Relaxed surfaces of V2P4S13 (P-1)

Miller indices refer to the conventional cell with roughly a = 9.1 Å, b = 9.7 Å, c = 11.6 Å, alpha = 72.2°, beta = 69.2°, gamma = 69.9°. A slab's termination, or an adsorbate's site, needn't be the most stable one. Unless it was free, the lattice is the bulk crystal's, which may come from another functional.

A (10-1) slab (16 P, 52 S and 8 V atoms), relaxed in r2SCAN+rVV10:
76
Lattice="9.7166 0 0 -3.0365 15.7679 0 0 0 23.6071" pbc="T T F"
S 2.231 8.573 7.294
S 2.537 11.884 7.322
S 4.077 14.924 7.32
S 0.705 5.533 7.37
S 5.577 9.23 7.435
S 5.556 2.114 7.537
S 8.784 2.373 7.464
S -0.768 11.214 7.501
S 2.298 2.612 7.553
S 0.465 14.712 7.747
S 4.332 5.706 7.768
P 1.027 7.273 8.28
P 3.765 13.198 8.261
S -0.941 7.963 8.639
S 5.738 12.497 8.557
P 0.745 2.162 8.753
P 7.101 2.542 8.752
V 3.909 7.997 8.839
V 5.419 0.118 8.89
V 2.414 4.578 8.934
V 0.89 12.463 8.891
P 5.561 10.427 9.01
P -0.784 10.032 9.089
S 0.564 0.098 9.243
S 7.265 4.595 9.302
P 5.291 5.306 9.545
P -0.496 15.171 9.508
S 2.02 6.853 10.031
S 2.799 13.638 10.026
S 3.992 9.973 10.185
S 7.1 1.303 10.295
S 0.748 3.367 10.325
S 7.218 10.228 10.335
S 0.745 10.517 10.31
S 3.771 0.727 10.43
S 5.604 7.062 10.431
S 4.055 4.03 10.53
S -0.799 13.445 10.46
S 0.532 5.464 13.147
S 5.395 14.88 13.077
S 8.715 2.415 13.178
S 3.846 11.847 13.176
S 5.387 1.838 13.312
S -1.011 8.392 13.297
S 2.232 8.682 13.272
S -1.014 15.542 13.282
S 5.458 8.936 13.422
S 6.651 5.271 13.582
S -2.287 12.056 13.576
P 0.229 3.738 14.099
P 4.159 13.604 14.062
S 2.184 14.314 14.305
S 2.205 3.043 14.364
P 0.517 8.877 14.519
P 3.889 8.482 14.597
V 7.067 3.024 14.717
V -1.157 6.446 14.716
V -2.68 14.332 14.673
V 5.541 10.913 14.769
P 5.386 0.599 14.855
P 2.025 0.98 14.854
S 0.674 10.946 14.968
S 3.712 6.413 15.05
P 5.685 5.711 15.346
P -1.294 11.636 15.327
S 5.118 13.203 15.839
S -0.731 4.197 15.86
S 0.472 0.53 16.054
S 3.702 0.768 16.143
S 6.93 1.028 16.07
S 0.501 7.695 16.106
S 3.873 9.68 16.172
S -0.972 13.376 16.237
S 5.373 3.985 16.287
S 6.913 7.026 16.285
S 7.219 10.337 16.313

A (110) slab (16 P, 52 S and 8 V atoms), relaxed in r2SCAN+rVV10:
76
Lattice="10.7805 0 0 -0.2882 11.6332 0 0 0 27.767" pbc="T T F"
S 1.388 6.48 7.43
S 5.732 2.477 7.545
S 2.559 3.221 7.498
S 10.186 3.735 7.454
P 6.503 10.672 7.763
S 7.508 8.755 7.874
P 1.001 4.567 8.139
S 8.132 0.57 8.218
P 4.321 3.494 8.589
S 0.001 9.524 8.802
S 4.85 5.419 8.943
P 8.961 8.755 9.361
S 5.255 10.933 9.404
V 0.897 7.2 9.536
V 6.453 1.401 9.554
S 9.345 6.792 9.71
S 3.069 8.112 9.658
S 1.138 4.983 10.169
S 7.578 3.564 10.328
S 4.294 2.575 10.423
S 10.619 1.241 10.54
S 8.446 9.772 11.035
V 5.411 4.708 11.113
V -0.136 10.541 11.11
S 2.288 11.074 11.197
P 2.579 9.109 11.362
S 6.457 6.929 11.562
S 7 0.77 11.784
S 0.791 8.258 11.89
P 7.484 2.696 12.184
S 3.567 5.637 12.337
P 10.634 1.476 12.537
P 4.894 7.085 12.769
S 1.674 2.511 12.93
S 4.057 9.043 12.862
S 9.265 2.927 13.29
S 6.184 3.732 13.28
S 10.201 11.344 13.427
S 7.267 9.575 14.34
S 0.791 5.554 14.487
S 8.49 6.358 14.477
S 5.301 6.775 14.837
S 2.919 0.242 14.905
P 2.081 2.2 14.998
P 7.122 7.809 15.23
S 3.408 3.649 15.43
P 10.272 6.589 15.583
S 6.184 1.028 15.877
S -0.025 8.516 15.983
S 0.518 2.356 16.205
P 4.396 0.176 16.405
S 4.399 9.845 16.57
V 1.565 4.577 16.654
V 6.823 10.378 16.657
S 9.022 11.146 16.732
S 7.137 8.045 17.227
S 2.681 6.71 17.344
S 10.178 5.721 17.439
S 5.837 4.303 17.598
S 3.906 1.174 18.109
S 8.411 2.494 18.057
V 6.078 2.085 18.231
V 0.523 7.884 18.213
P 8.795 0.53 18.406
S 1.432 9.985 18.363
S 2.126 3.866 18.824
S 6.686 11.394 18.965
P 2.654 5.792 19.178
S 9.623 8.716 19.549
P 5.974 4.718 19.628
S 10.247 0.531 19.893
P 0.184 10.246 20.004
S 1.243 6.809 20.222
S 5.587 2.805 20.337
S 7.57 5.551 20.313
S 4.416 6.065 20.269

A (011) slab (16 P, 52 S and 8 V atoms), relaxed in r2SCAN+rVV10:
76
Lattice="9.1116 0 0 -0.7464 12.6755 0 0 0 28.6496" pbc="T T F"
S 7.453 4.919 7.314
S 7.431 8.131 7.395
S 1.366 6.455 7.458
S 7.194 11.363 7.637
P 4.568 0.224 7.702
S 2.767 1.431 7.876
P 8.486 6.367 8.05
S 6.236 1.292 8.343
P 7.84 9.74 8.66
S 4.019 4.469 9.024
S 0.668 9.899 9.24
S 3.858 11.43 9.167
P 2.871 2.814 9.43
S 0.988 3.548 9.589
V 1.839 5.77 9.584
V 6.004 12.095 9.585
S 3.096 7.766 9.91
S -0.303 6.428 10.097
S 6.75 9.732 10.401
S 9.028 0.11 10.626
S 6.961 3.408 10.899
S 3.558 2.076 11.189
V 4.735 4.102 11.401
V -0.153 10.433 11.369
S 5.672 6.397 11.659
P 3.784 7.026 11.668
S 5.29 12.667 11.753
S 2.592 5.399 12.016
S 2.13 11.141 12.073
P 7.963 0.091 12.378
S 0.385 8.438 12.624
P 7.126 3.32 12.904
P 1.999 9.506 13.181
S 3.818 8.397 13.273
S 8.394 4.964 13.391
S 7.891 11.247 13.478
S 8.352 1.737 13.633
S 5.322 3.411 13.72
S 4.755 11.41 14.929
S 2.472 0.407 15.016
S 2.186 3.574 15.171
S 1.684 9.856 15.258
S 6.259 6.424 15.377
P 8.078 5.314 15.468
P 2.951 11.5 15.746
S 0.581 6.383 16.025
P 2.86 2.054 16.272
S 7.947 3.679 16.577
S 7.486 9.422 16.634
S 4.787 2.153 16.897
P 6.294 7.794 16.982
S 4.405 8.424 16.99
V 5.342 10.718 17.249
V 1.119 4.387 17.281
S 7.265 0.069 17.461
S 3.116 11.412 17.75
S 1.796 2.034 18.024
S 3.327 5.089 18.249
S 1.269 8.392 18.552
S 6.981 7.055 18.739
V 4.074 2.726 19.064
V 8.238 9.05 19.065
S -0.023 11.272 19.06
P 7.207 12.006 19.219
S 0.298 4.921 19.41
S 6.219 3.391 19.482
S 6.059 10.351 19.625
P 2.237 5.08 19.989
S 4.587 0.853 20.307
P 1.591 8.453 20.599
S 8.057 0.714 20.773
P 6.256 1.921 20.947
S 2.883 3.458 21.013
S -0.4 8.366 21.191
S 2.646 6.689 21.254
S 2.624 9.901 21.336

A (100) slab (16 P, 52 S and 8 V atoms), relaxed in r2SCAN+rVV10:
76
Lattice="9.7166 0 0 3.5301 11.0884 0 0 0 34.3767" pbc="T T F"
S 10.505 2.763 6.797
S 11.544 5.806 8.091
P 10.883 3.908 8.279
S 8.829 4.107 9.233
S 5.132 5.751 9.327
S 2.337 3.182 9.824
V 2.883 5.383 10.218
S 8.941 7.504 10.22
S 2.662 7.916 10.393
P 8.981 5.523 10.685
P 5.546 5.836 11.272
S 10.637 5.358 11.899
S 5.791 7.877 11.904
P 3.825 8.61 11.938
S 7.37 5 11.998
V 10.46 7.812 12.013
S 4.062 10.585 11.976
S 4.132 4.923 12.313
S 10.158 10.309 12.284
S 2.75 8.108 13.619
S 8.75 1.928 13.708
V 12.125 10.617 13.846
S 2.284 2.156 13.857
S 9.051 7.69 13.909
P 9.27 9.703 14.034
S 5.491 2.265 14.166
S 7.267 10.334 14.264
P 3.91 1.275 14.916
P 0.558 1.661 14.995
S 10.511 10.295 15.517
S 3.787 4.856 15.587
S 4.082 10.89 15.681
S 7.409 4.85 15.875
V 5.539 3.25 16.348
S 10.407 3.16 16.496
S 3.873 1.476 16.886
S 5.361 7.515 17.011
P 8.437 3.591 17.135
P 4.162 5.892 17.241
S 7.239 1.968 17.365
S 8.727 8.007 17.491
S 2.193 6.323 17.881
V 7.061 6.233 18.029
S 5.191 4.633 18.502
S 12.048 9.681 18.696
S 8.813 4.628 18.789
S 5.619 10.277 18.86
P 12.042 7.822 19.381
P 8.69 8.208 19.461
S 8.863 10.237 20.113
S 7.109 7.218 20.211
P 6.86 10.869 20.343
S 3.549 1.793 20.468
S 10.316 7.327 20.519
V 4.005 9.954 20.531
S 3.85 7.555 20.668
S 9.85 1.375 20.758
S 8.468 4.56 22.064
S 5.971 10.262 22.093
P 8.775 0.873 22.439
V 2.14 1.671 22.364
S 5.23 4.483 22.378
S 12.067 9.987 22.401
S 6.809 1.606 22.473
S 1.962 4.125 22.478
P 7.054 3.647 23.104
P 3.618 3.96 23.692
S 9.938 1.567 23.984
S 3.659 1.979 24.157
V 9.717 4.1 24.159
S 10.263 6.301 24.553
S 7.467 3.732 25.05
S 3.771 5.376 25.144
P 11.433 5.575 26.098
S 10.772 3.677 26.286
S 11.812 6.72 27.579
